Relaxed surfaces of Cs3SnTe3 (C2/c)

Miller indices refer to the conventional cell with roughly a = 17.5 Å, b = 14.3 Å, c = 10.2 Å, beta = 96.7°. A slab's termination, or an adsorbate's site, needn't be the most stable one. Unless it was free, the lattice is the bulk crystal's, which may come from another functional.

A (11-1) slab (24 Cs, 8 Sn and 24 Te atoms), relaxed in r2SCAN:
56
Lattice="11.491 0 0 1.2394 14.773 0 0 0 32.2279" pbc="T T F"
Cs 9.959 12.507 8.517
Te 0.937 9.417 9.038
Cs 4.76 9.498 9.163
Te 6.785 1.483 9.421
Cs 10.493 2.452 9.603
Te 5.662 5.998 9.844
Cs 9.318 7.332 10.244
Te 1.305 13.715 10.558
Cs 5.151 14.172 10.948
Sn 6.344 3.638 11.104
Sn 1.23 11.044 11.245
Te 8.141 10.913 11.447
Cs 2.301 6.639 11.728
Te 1.885 2.58 11.983
Te 8.698 4.166 12.483
Te 3.623 10.539 12.562
Cs 8.462 0.216 12.747
Sn 10.469 10.555 12.973
Sn 4.335 3.037 13.142
Cs 6.616 7.496 13.412
Te 10.594 7.941 13.825
Cs 2.47 14.096 14.3
Te 5.107 0.708 14.481
Cs 11.631 4.43 14.86
Cs 6.586 11.597 14.861
Te 4.028 5.087 15.004
Te 10.54 12.188 15.219
Cs 2.104 9.68 16.007
Cs 7.488 3.834 16.221
Te 10.543 1.326 17.009
Te 5.564 8.427 17.224
Cs 3.006 1.917 17.367
Cs 9.452 9.084 17.368
Te 4.485 12.806 17.747
Cs 8.361 14.191 17.927
Te 10.489 5.573 18.403
Cs 2.976 6.018 18.816
Sn 5.257 10.478 19.086
Sn 10.614 2.959 19.255
Cs 1.13 13.299 19.481
Te 5.969 2.975 19.666
Te 0.894 9.348 19.745
Te 7.706 10.934 20.245
Cs 7.291 6.875 20.5
Te 1.451 2.601 20.781
Sn 8.362 2.47 20.983
Sn 3.247 9.876 21.124
Cs 5.68 14.115 21.279
Te 9.527 14.572 21.67
Cs 11.765 6.182 21.984
Te 3.93 7.517 22.384
Cs 10.59 11.062 22.624
Te 2.807 12.031 22.807
Cs 4.832 4.016 23.065
Te 8.655 4.098 23.19
Cs 11.124 1.007 23.711

A (11-1) slab (24 Cs, 8 Sn and 24 Te atoms), relaxed in r2SCAN with the first 22 atoms held:
56
Lattice="11.491 0 0 1.2394 14.773 0 0 0 31.3752" pbc="T T F"
Te 10.842 12.277 12.388
Te 4.558 3.796 12.747
Sn 11.453 3.783 13.047
Sn 6.482 11.035 13.18
Cs 7.512 0.805 13.405
Te 11.475 1.168 13.894
Cs 3.407 7.312 14.276
Te 7.345 8.721 14.454
Cs 2.279 12.393 14.84
Cs 7.564 4.869 14.976
Te 6.16 13.089 15.02
Te 11.553 5.472 15.248
Cs 3.037 2.892 16.127
Cs 9.693 11.881 16.153
Te 1.177 9.301 17.032
Te 6.571 1.684 17.261
Cs 5.167 9.904 17.304
Cs 10.452 2.38 17.44
Te 5.385 6.052 17.826
Cs 9.324 7.461 18.005
Te 1.255 13.605 18.387
Cs 5.218 13.969 18.876
Cs 5.802 11.284 8.278
Cs 11.023 5.553 8.535
Te 2.015 2.574 9.082
Cs 5.806 2.874 9.376
Te 8.845 9.492 9.4
Cs 1.017 10.342 9.704
Te 7.786 14.004 9.738
Cs 10.289 0.65 10.288
Te 2.352 6.896 10.474
Cs 6.205 7.185 11.155
Sn 8.478 11.676 11.159
Sn 2.22 4.243 11.304
Te 9.131 4.172 11.447
Te 4.17 10.648 11.68
Cs 3.238 0.015 11.945
Cs 10.764 8.293 12.918
Sn 6.214 3.722 19.178
Sn 1.301 10.994 19.304
Te 8.182 11.015 19.495
Te 1.833 2.681 19.802
Cs 2.256 6.871 19.949
Te 8.703 4.242 20.211
Cs 8.276 0.146 20.512
Te 3.692 10.634 20.659
Sn 10.506 10.54 21.015
Sn 4.207 3.021 21.193
Cs 6.621 7.385 21.413
Te 10.405 7.896 21.668
Cs 2.441 14.129 22.081
Te 4.907 0.613 22.306
Cs 11.634 4.532 22.814
Te 3.962 5.073 22.944
Cs 6.898 11.834 23.01
Te 10.654 12.307 23.077

A (010) slab (24 Cs, 8 Sn and 24 Te atoms), relaxed in r2SCAN:
56
Lattice="10.467 0 0 2.085 17.6082 0 0 0 30.3223" pbc="T T F"
Cs 2.84 4.015 8.177
Cs 4.478 13.593 8.177
Te 10.927 6.884 8.901
Te 6.859 10.724 8.901
Cs 7.85 0 9.178
Cs 3.659 8.804 9.549
Te 0.954 1.28 9.763
Te 6.364 16.329 9.763
Cs 7.572 7.127 10.836
Cs 10.214 10.482 10.836
Te 7.582 3.233 11.327
Sn 1.089 5.715 11.335
Sn 6.229 11.894 11.335
Te 10.203 14.376 11.327
Sn 10.334 3.06 11.561
Te 3.873 5.501 11.563
Te 3.446 12.107 11.563
Sn 7.452 14.548 11.561
Cs 4.048 1.637 12.343
Cs 3.27 15.971 12.343
Te 10.623 7.335 13.357
Te 7.162 10.273 13.357
Cs 7.85 0 13.711
Cs 3.659 8.804 13.914
Te 0.511 2.107 14.106
Te 6.808 15.501 14.106
Cs 7.999 4.843 14.886
Cs 9.787 12.765 14.886
Cs 2.766 4.843 15.436
Cs 4.553 12.765 15.436
Te 5.744 2.107 16.216
Te 12.042 15.501 16.216
Cs 8.893 8.804 16.408
Cs 2.617 0 16.611
Te 5.39 7.335 16.965
Te 1.929 10.273 16.965
Cs 9.282 1.637 17.979
Cs 8.504 15.971 17.979
Sn 5.1 3.06 18.761
Te 9.106 5.501 18.759
Te 8.679 12.107 18.759
Sn 2.218 14.548 18.761
Te 2.349 3.233 18.995
Sn 6.323 5.715 18.988
Sn 11.463 11.894 18.988
Te 4.97 14.376 18.995
Cs 2.338 7.127 19.486
Cs 4.98 10.482 19.486
Te 6.188 1.28 20.559
Te 11.598 16.329 20.559
Cs 8.893 8.804 20.773
Cs 2.617 0 21.145
Te 5.693 6.884 21.422
Te 1.625 10.724 21.422
Cs 8.074 4.015 22.145
Cs 9.712 13.593 22.145

A (111) slab (24 Cs, 8 Sn and 24 Te atoms), relaxed in r2SCAN with the first 18 atoms held:
56
Lattice="11.491 0 0 -3.1387 15.924 0 0 0 31.551" pbc="T T F"
Cs 2.213 6.402 13.174
Cs 6.548 14.51 13.3
Te 9.715 6.179 13.797
Te 2.667 14.387 14.009
Te 4.392 3.654 14.579
Te 7.572 11.071 14.789
Cs 3.609 10.612 15.19
Cs 7.646 1.806 15.318
Cs 6.37 7.294 15.553
Cs 0.453 3.588 15.998
Cs -0.823 9.075 16.233
Cs 3.214 0.269 16.361
Te 7.603 15.734 16.762
Te 2.431 7.227 16.972
Te 1.017 12.419 17.542
Te 8.599 4.703 17.754
Cs 8.627 12.295 18.251
Cs 4.61 4.479 18.377
Cs 5.121 14.714 8.542
Cs 1.595 0.398 9.264
Cs 2.037 7.709 9.308
Te 9.819 7.014 9.369
Te 1.591 14.52 9.612
Te 3.105 3.865 10.176
Te 7.38 12.157 10.383
Cs -0.681 3.766 11.099
Te 7.989 1.336 11.222
Cs 6.72 5.107 11.181
Cs 3.552 11.766 11.255
Sn 5.551 0.124 11.778
Sn 9.792 8.192 11.839
Te 5.171 8.496 12.031
Sn 7.501 10.029 12.198
Te 0.623 9.648 12.324
Sn 3.593 2.214 12.361
Cs -0.898 13.034 12.717
Te 1.226 0.945 13.005
Te 5.597 9.937 18.546
Cs 4.583 13.772 18.834
Te 6.2 1.233 19.227
Sn 3.23 8.668 19.19
Sn 10.813 0.853 19.353
Te 1.652 2.385 19.52
Sn 8.523 2.689 19.711
Sn 1.272 10.758 19.773
Te -1.165 9.545 20.329
Cs 0.133 15.039 20.295
Cs 0.103 5.774 20.37
Cs 7.504 7.116 20.452
Te 7.796 14.648 21.168
Te 3.718 7.016 21.375
Te 2.093 12.286 21.939
Cs 4.786 3.173 22.243
Te 8.495 3.867 22.182
Cs 5.229 10.483 22.287
Cs -1.436 12.091 23.009

A (100) slab (24 Cs, 8 Sn and 24 Te atoms), relaxed in r2SCAN:
56
Lattice="10.467 0 0 0 14.6212 0 0 0 33.9882" pbc="T T F"
Cs 2.861 1.272 8.371
Cs 7.858 9.106 8.491
Te 6.34 1.937 9.53
Te 1.129 12.692 9.564
Cs 9.247 4.669 10.079
Cs 3.793 9.854 10.07
Te 5.67 6.401 10.262
Te 0.353 8.274 10.38
Sn 5.173 3.816 11.171
Sn 10.386 10.878 11.279
Te 2.449 3.318 11.456
Te 7.646 11.285 11.501
Cs 8.98 0.311 11.876
Cs 3.803 14.197 12.115
Cs 2.521 6.82 13.159
Cs 7.709 7.747 13.242
Te 9.13 3.874 13.746
Sn 6.364 3.543 13.831
Te 3.902 10.692 13.762
Sn 1.149 11.089 13.895
Te 5.797 1.045 14.926
Te 0.567 13.62 14.876
Cs 2.243 2.793 15.354
Cs 7.487 11.83 15.385
Te 5.31 5.416 15.557
Te 0.083 9.211 15.59
Cs 8.907 1.519 16.974
Cs 8.891 6.073 16.985
Cs 3.661 8.549 17.003
Cs 3.645 13.102 17.014
Te 2.002 5.41 18.398
Te 7.243 9.205 18.431
Cs 5.065 2.791 18.603
Cs 10.309 11.828 18.634
Te 1.518 1.002 19.113
Te 6.755 13.577 19.062
Sn 0.936 3.532 20.093
Te 8.65 3.929 20.226
Te 3.422 10.747 20.242
Sn 6.188 11.078 20.157
Cs 4.843 6.874 20.746
Cs 10.031 7.801 20.83
Cs 8.749 0.424 21.873
Cs 3.572 14.31 22.112
Te 4.906 3.336 22.487
Te 10.103 11.304 22.532
Sn 2.166 3.744 22.709
Sn 7.38 10.805 22.818
Te 1.732 6.348 23.609
Te 6.882 8.22 23.726
Cs 8.759 4.767 23.918
Cs 3.305 9.953 23.909
Te 0.957 1.93 24.424
Te 6.212 12.684 24.458
Cs 4.694 5.515 25.497
Cs 9.691 13.349 25.617
